Relaxed point defects in AlTaRu2 (Fm-3m)

Each is one defect in a periodic cell, named by the atoms that it adds and removes. Nearby atoms may have rearranged, and its site needn't be the most stable one. Unless it was free, the lattice is the bulk crystal's, which may come from another functional.

One Al vacancy (Al15Ru32Ta16), relaxed in r2SCAN:
63
Lattice="-6.1465 6.1465 -6.1465 6.1465 6.1465 -6.1465 6.1465 -6.1465 -6.1465" pbc="T T T"
Ru 4.61 4.61 -13.827
Al 3.068 3.068 -12.293
Ta 6.147 3.073 -12.293
Ta 3.073 6.147 -12.293
Ru 1.536 1.536 -10.757
Ru 4.612 1.536 -10.757
Ru 7.681 1.536 -10.757
Ru 1.536 4.612 -10.757
Ru 4.61 4.61 -10.759
Ru 1.536 7.681 -10.757
Ta 0 0 -9.267
Al 3.068 0 -9.225
Ta 6.147 0 -9.22
Al 9.225 0 -9.225
Al 0 3.068 -9.225
Ta 3.073 3.073 -9.22
Al 6.147 3.079 -9.214
Ta 0 6.147 -9.22
Al 3.079 6.147 -9.214
Al 0 9.225 -9.225
Ru 1.536 -1.536 -7.681
Ru 4.61 -1.534 -7.683
Ru 7.683 -1.534 -7.683
Ru -1.536 1.536 -7.681
Ru 1.536 1.536 -7.681
Ru 4.61 1.534 -7.683
Ru 7.683 1.534 -7.683
Ru -1.534 4.61 -7.683
Ru 1.534 4.61 -7.683
Ru 4.611 4.611 -7.682
Ru -1.534 7.683 -7.683
Ru 1.534 7.683 -7.683
Al 3.079 -3.079 -6.147
Ta 6.147 -3.121 -6.147
Al 0 0 -6.147
Ta 3.073 0 -6.147
Al 6.147 0 -6.147
Al -3.079 3.079 -6.147
Ta 0 3.073 -6.147
Al 3.079 3.079 -6.147
Ta 6.147 3.121 -6.147
Ta -3.121 6.147 -6.147
Al 0 6.147 -6.147
Ta 3.121 6.147 -6.147
Ru 4.611 -4.611 -4.611
Ru 1.536 -1.536 -4.612
Ru 4.61 -1.534 -4.61
Ru -1.536 1.536 -4.612
Ru 1.536 1.536 -4.612
Ru 4.61 1.534 -4.61
Ru -4.611 4.611 -4.611
Ru -1.534 4.61 -4.61
Ru 1.534 4.61 -4.61
Ru 4.611 4.611 -4.611
Ta 3.073 -3.073 -3.073
Al 3.068 0 -3.068
Ta -3.073 3.073 -3.073
Al 0 3.068 -3.068
Ta 3.073 3.073 -3.073
Ta 0 0 -3.026
Ru 1.536 -1.536 -1.536
Ru -1.536 1.536 -1.536
Ru 1.536 1.536 -1.536
